Relaxed structures from a DFT study of PH3 adsorbed on bare Cu(111)

They can include metastable forms and reference structures, such as a clean host or a free molecule. Learned potentials proposed many of the starting structures, and made any amorphous part.

A slab (Cu64H3P), relaxed in r2SCAN+rVV10 with the first 32 atoms held:
68
Lattice="10.07 0 0 -5.035 8.7209 0 0 0 23" pbc="T T F"
Cu 0 1.454 5
Cu 2.518 1.454 5
Cu 5.035 1.454 5
Cu 7.553 1.454 5
Cu -1.259 3.634 5
Cu 1.259 3.634 5
Cu 3.776 3.634 5
Cu 6.294 3.634 5
Cu -2.518 5.814 5
Cu 0 5.814 5
Cu 2.518 5.814 5
Cu 5.035 5.814 5
Cu -3.776 7.994 5
Cu -1.259 7.994 5
Cu 1.259 7.994 5
Cu 3.776 7.994 5
Cu 1.259 0.727 7.056
Cu 3.776 0.727 7.056
Cu 6.294 0.727 7.056
Cu 8.811 0.727 7.056
Cu 0 2.907 7.056
Cu 2.518 2.907 7.056
Cu 5.035 2.907 7.056
Cu 7.553 2.907 7.056
Cu -1.259 5.087 7.056
Cu 1.259 5.087 7.056
Cu 3.776 5.087 7.056
Cu 6.294 5.087 7.056
Cu -2.518 7.267 7.056
Cu 0 7.267 7.056
Cu 2.518 7.267 7.056
Cu 5.035 7.267 7.056
Cu 2.479 0.02 9.092
Cu 4.998 0.02 9.097
Cu 7.516 0.021 9.1
Cu 10.034 0.019 9.093
Cu 1.221 2.216 9.115
Cu 3.738 2.202 9.096
Cu 6.258 2.202 9.097
Cu 8.777 2.203 9.097
Cu -0.024 4.374 9.117
Cu 2.467 4.377 9.115
Cu 4.999 4.384 9.093
Cu 7.516 4.384 9.092
Cu -1.298 6.561 9.092
Cu 1.222 6.559 9.097
Cu 3.742 6.563 9.093
Cu 6.256 6.562 9.095
Cu -0.059 1.462 11.113
Cu 2.483 1.461 11.116
Cu 4.993 1.478 11.13
Cu 7.501 1.479 11.133
Cu -1.329 3.658 11.116
Cu 3.752 3.66 11.114
Cu 6.247 3.662 11.132
Cu -2.567 5.842 11.126
Cu 4.99 5.842 11.129
Cu -0.055 5.862 11.115
Cu 2.48 5.862 11.115
Cu -3.823 8.019 11.128
Cu -1.306 8.021 11.132
Cu 1.212 8.026 11.133
Cu 3.73 8.022 11.135
Cu 1.213 3.66 11.233
P 1.223 3.657 13.45
H 2.441 3.482 14.144
H 0.467 2.69 14.15
H 0.769 4.796 14.152

A slab (Cu64H3P), relaxed in r2SCAN+rVV10 with the first 32 atoms held:
68
Lattice="10.07 0 0 -5.035 8.7209 0 0 0 23" pbc="T T F"
Cu 0 1.454 5
Cu 2.518 1.454 5
Cu 5.035 1.454 5
Cu 7.553 1.454 5
Cu -1.259 3.634 5
Cu 1.259 3.634 5
Cu 3.776 3.634 5
Cu 6.294 3.634 5
Cu -2.518 5.814 5
Cu 0 5.814 5
Cu 2.518 5.814 5
Cu 5.035 5.814 5
Cu -3.776 7.994 5
Cu -1.259 7.994 5
Cu 1.259 7.994 5
Cu 3.776 7.994 5
Cu 1.259 0.727 7.056
Cu 3.776 0.727 7.056
Cu 6.294 0.727 7.056
Cu 8.811 0.727 7.056
Cu 0 2.907 7.056
Cu 2.518 2.907 7.056
Cu 5.035 2.907 7.056
Cu 7.553 2.907 7.056
Cu -1.259 5.087 7.056
Cu 1.259 5.087 7.056
Cu 3.776 5.087 7.056
Cu 6.294 5.087 7.056
Cu -2.518 7.267 7.056
Cu 0 7.267 7.056
Cu 2.518 7.267 7.056
Cu 5.035 7.267 7.056
Cu 2.479 0.02 9.092
Cu 4.998 0.02 9.097
Cu 7.516 0.021 9.1
Cu 10.034 0.019 9.093
Cu 1.22 2.216 9.115
Cu 3.738 2.203 9.096
Cu 6.257 2.202 9.097
Cu 8.777 2.203 9.097
Cu -0.024 4.374 9.117
Cu 2.467 4.376 9.115
Cu 4.999 4.384 9.092
Cu 7.515 4.384 9.092
Cu -1.298 6.561 9.092
Cu 1.222 6.559 9.097
Cu 3.742 6.563 9.093
Cu 6.256 6.562 9.096
Cu -0.059 1.462 11.114
Cu 2.482 1.461 11.115
Cu 4.992 1.478 11.129
Cu 7.501 1.478 11.132
Cu -1.328 3.659 11.115
Cu 3.752 3.661 11.115
Cu 6.247 3.661 11.132
Cu -2.567 5.842 11.127
Cu 4.99 5.842 11.129
Cu -0.057 5.862 11.116
Cu 2.481 5.861 11.114
Cu -3.823 8.019 11.129
Cu -1.306 8.021 11.131
Cu 1.211 8.026 11.132
Cu 3.729 8.021 11.135
Cu 1.213 3.66 11.232
P 1.224 3.65 13.45
H 2.245 2.962 14.14
H 0.123 3.108 14.15
H 1.312 4.873 14.152

A slab (Cu64H3P), relaxed in r2SCAN+rVV10 with the first 32 atoms held:
68
Lattice="10.07 0 0 -5.035 8.7209 0 0 0 23" pbc="T T F"
Cu 0 1.454 5
Cu 2.518 1.454 5
Cu 5.035 1.454 5
Cu 7.553 1.454 5
Cu -1.259 3.634 5
Cu 1.259 3.634 5
Cu 3.776 3.634 5
Cu 6.294 3.634 5
Cu -2.518 5.814 5
Cu 0 5.814 5
Cu 2.518 5.814 5
Cu 5.035 5.814 5
Cu -3.776 7.994 5
Cu -1.259 7.994 5
Cu 1.259 7.994 5
Cu 3.776 7.994 5
Cu 1.259 0.727 7.056
Cu 3.776 0.727 7.056
Cu 6.294 0.727 7.056
Cu 8.811 0.727 7.056
Cu 0 2.907 7.056
Cu 2.518 2.907 7.056
Cu 5.035 2.907 7.056
Cu 7.553 2.907 7.056
Cu -1.259 5.087 7.056
Cu 1.259 5.087 7.056
Cu 3.776 5.087 7.056
Cu 6.294 5.087 7.056
Cu -2.518 7.267 7.056
Cu 0 7.267 7.056
Cu 2.518 7.267 7.056
Cu 5.035 7.267 7.056
Cu 2.481 0.018 9.097
Cu 5.001 0.022 9.093
Cu 7.515 0.022 9.096
Cu 10.031 0.02 9.092
Cu 1.221 2.201 9.097
Cu 3.74 2.201 9.1
Cu 6.257 2.199 9.093
Cu 8.773 2.2 9.092
Cu -0.039 4.383 9.096
Cu 2.481 4.383 9.097
Cu 5.001 4.383 9.097
Cu 7.514 4.396 9.115
Cu -1.309 6.556 9.115
Cu 1.222 6.564 9.092
Cu 3.739 6.564 9.092
Cu 6.27 6.554 9.117
Cu -0.048 1.48 11.132
Cu 2.47 1.485 11.132
Cu 4.988 1.481 11.135
Cu 7.505 1.478 11.13
Cu -1.294 3.641 11.115
Cu 6.235 3.642 11.114
Cu 1.216 3.658 11.13
Cu 3.725 3.659 11.132
Cu -0.024 5.841 11.115
Cu 2.47 5.842 11.132
Cu 4.965 5.839 11.116
Cu -3.833 8.042 11.115
Cu -1.295 8.041 11.114
Cu 1.214 8.023 11.129
Cu 3.727 8.023 11.127
Cu -2.564 5.841 11.232
P -2.553 5.834 13.45
H -1.458 5.271 14.142
H 6.487 5.166 14.15
H -2.61 7.059 14.152

A slab (Cu64H3P), relaxed in rev-vdW-DF2 with the first 32 atoms held:
68
Lattice="10.204 0 0 -5.102 8.8369 0 0 0 23.3059" pbc="T T F"
Cu 0 1.473 5.066
Cu 2.551 1.473 5.066
Cu 5.102 1.473 5.066
Cu 7.653 1.473 5.066
Cu -1.276 3.682 5.066
Cu 1.276 3.682 5.066
Cu 3.826 3.682 5.066
Cu 6.378 3.682 5.066
Cu -2.551 5.891 5.066
Cu 0 5.891 5.066
Cu 2.551 5.891 5.066
Cu 5.102 5.891 5.066
Cu -3.826 8.1 5.066
Cu -1.276 8.1 5.066
Cu 1.276 8.1 5.066
Cu 3.826 8.1 5.066
Cu 1.276 0.737 7.15
Cu 3.826 0.737 7.15
Cu 6.378 0.737 7.15
Cu 8.928 0.737 7.15
Cu 0 2.946 7.15
Cu 2.551 2.946 7.15
Cu 5.102 2.946 7.15
Cu 7.653 2.946 7.15
Cu -1.276 5.155 7.15
Cu 1.276 5.155 7.15
Cu 3.826 5.155 7.15
Cu 6.378 5.155 7.15
Cu -2.551 7.364 7.15
Cu 0 7.364 7.15
Cu 2.552 7.364 7.15
Cu 5.102 7.364 7.15
Cu 2.502 0.014 9.236
Cu 5.069 0.022 9.209
Cu 7.618 0.022 9.209
Cu 10.184 0.011 9.237
Cu 1.242 2.227 9.214
Cu 3.795 2.23 9.21
Cu 6.342 2.23 9.214
Cu 8.892 2.229 9.209
Cu -0.035 4.437 9.216
Cu 2.517 4.438 9.218
Cu 5.068 4.435 9.21
Cu 7.617 4.436 9.209
Cu -1.311 6.648 9.213
Cu 1.242 6.648 9.215
Cu 3.794 6.648 9.214
Cu 6.341 6.663 9.236
Cu -0.052 1.519 11.26
Cu 2.519 1.518 11.259
Cu 5.062 1.499 11.278
Cu 7.608 1.499 11.275
Cu -1.319 3.706 11.28
Cu 1.233 3.711 11.281
Cu 3.784 3.707 11.283
Cu 6.335 3.704 11.278
Cu -2.581 5.895 11.259
Cu -0.038 5.913 11.278
Cu 2.505 5.914 11.28
Cu 5.047 5.896 11.259
Cu -1.294 8.125 11.258
Cu 1.233 8.126 11.279
Cu 3.761 8.123 11.26
Cu -3.867 8.125 11.386
P -3.851 8.118 13.639
H -2.775 7.505 14.339
H 5.291 7.49 14.349
H 1.246 0.513 14.352

A slab (Cu64H3P), relaxed in vdW-DF2 with the first 32 atoms held:
68
Lattice="10.6168 0 0 -5.3084 9.1944 0 0 0 24.2489" pbc="T T F"
Cu 0 1.533 5.271
Cu 2.655 1.533 5.271
Cu 5.308 1.533 5.271
Cu 7.963 1.533 5.271
Cu -1.327 3.831 5.271
Cu 1.327 3.831 5.271
Cu 3.981 3.831 5.271
Cu 6.636 3.831 5.271
Cu -2.655 6.13 5.271
Cu 0 6.13 5.271
Cu 2.655 6.13 5.271
Cu 5.308 6.13 5.271
Cu -3.981 8.428 5.271
Cu -1.327 8.428 5.271
Cu 1.327 8.428 5.271
Cu 3.981 8.428 5.271
Cu 1.327 0.766 7.439
Cu 3.981 0.766 7.439
Cu 6.636 0.766 7.439
Cu 9.289 0.766 7.439
Cu 0 3.065 7.439
Cu 2.655 3.065 7.439
Cu 5.308 3.065 7.439
Cu 7.963 3.065 7.439
Cu -1.327 5.363 7.439
Cu 1.327 5.363 7.439
Cu 3.981 5.363 7.439
Cu 6.636 5.363 7.439
Cu -2.655 7.662 7.439
Cu 0 7.662 7.439
Cu 2.655 7.662 7.439
Cu 5.308 7.662 7.439
Cu 2.607 0.004 9.624
Cu 5.284 0.018 9.575
Cu 7.935 0.019 9.575
Cu 10.612 0.003 9.623
Cu 1.302 2.312 9.579
Cu 3.961 2.315 9.575
Cu 6.609 2.314 9.584
Cu 9.26 2.313 9.575
Cu -0.026 4.612 9.586
Cu 2.628 4.612 9.588
Cu 5.285 4.608 9.576
Cu 7.935 4.609 9.574
Cu -1.353 6.911 9.578
Cu 1.302 6.912 9.586
Cu 3.957 6.91 9.579
Cu 6.607 6.935 9.625
Cu 5.285 1.549 11.74
Cu 7.933 1.549 11.737
Cu -0.039 1.582 11.712
Cu 2.641 1.581 11.706
Cu -1.355 3.845 11.743
Cu 3.956 3.846 11.744
Cu 6.61 3.843 11.74
Cu 1.3 3.854 11.745
Cu -2.659 6.115 11.705
Cu -0.02 6.142 11.743
Cu 2.621 6.142 11.745
Cu 5.261 6.119 11.713
Cu -1.318 8.44 11.711
Cu 1.3 8.446 11.743
Cu 3.918 8.437 11.706
Cu -4.006 8.443 11.914
P -4.005 8.447 14.284
H 1.997 0.27 14.983
H -3.471 7.34 14.988
H 5.386 8.539 14.988

A slab (Cu64H3P), relaxed in RPBE with the first 32 atoms held:
68
Lattice="10.3882 0 0 -5.1941 8.9965 0 0 0 23.7268" pbc="T T F"
Cu 0 1.5 5.158
Cu 2.598 1.5 5.158
Cu 5.194 1.5 5.158
Cu 7.792 1.5 5.158
Cu -1.299 3.749 5.158
Cu 1.299 3.749 5.158
Cu 3.895 3.749 5.158
Cu 6.493 3.749 5.158
Cu -2.598 5.998 5.158
Cu 0 5.998 5.158
Cu 2.598 5.998 5.158
Cu 5.194 5.998 5.158
Cu -3.895 8.247 5.158
Cu -1.299 8.247 5.158
Cu 1.299 8.247 5.158
Cu 3.895 8.247 5.158
Cu 1.299 0.75 7.279
Cu 3.895 0.75 7.279
Cu 6.493 0.75 7.279
Cu 9.089 0.75 7.279
Cu 0 2.999 7.279
Cu 2.598 2.999 7.279
Cu 5.194 2.999 7.279
Cu 7.792 2.999 7.279
Cu -1.299 5.248 7.279
Cu 1.299 5.248 7.279
Cu 3.895 5.248 7.279
Cu 6.493 5.248 7.279
Cu -2.598 7.497 7.279
Cu 0 7.497 7.279
Cu 2.598 7.497 7.279
Cu 5.194 7.497 7.279
Cu 2.543 0.012 9.407
Cu 5.159 0.023 9.371
Cu 7.755 0.023 9.371
Cu 10.37 0.01 9.408
Cu 1.263 2.268 9.376
Cu 3.862 2.27 9.372
Cu 6.456 2.27 9.376
Cu 9.052 2.269 9.371
Cu -0.036 4.518 9.378
Cu 2.562 4.519 9.38
Cu 5.159 4.516 9.372
Cu 7.754 4.517 9.372
Cu -1.336 6.769 9.376
Cu 1.263 6.769 9.378
Cu 3.862 6.769 9.377
Cu 6.455 6.788 9.407
Cu -0.054 1.549 11.454
Cu 2.563 1.547 11.453
Cu 5.152 1.526 11.47
Cu 7.744 1.526 11.467
Cu -1.344 3.774 11.472
Cu 1.254 3.779 11.473
Cu 3.851 3.774 11.476
Cu 6.448 3.771 11.47
Cu -2.628 6.002 11.454
Cu -0.04 6.02 11.471
Cu 2.548 6.02 11.474
Cu 5.136 6.003 11.453
Cu -1.318 8.272 11.453
Cu 1.254 8.273 11.472
Cu 3.825 8.269 11.454
Cu -3.94 8.272 11.631
P -3.937 8.268 13.925
H 1.201 0.499 14.645
H 5.416 7.602 14.642
H -2.844 7.701 14.639
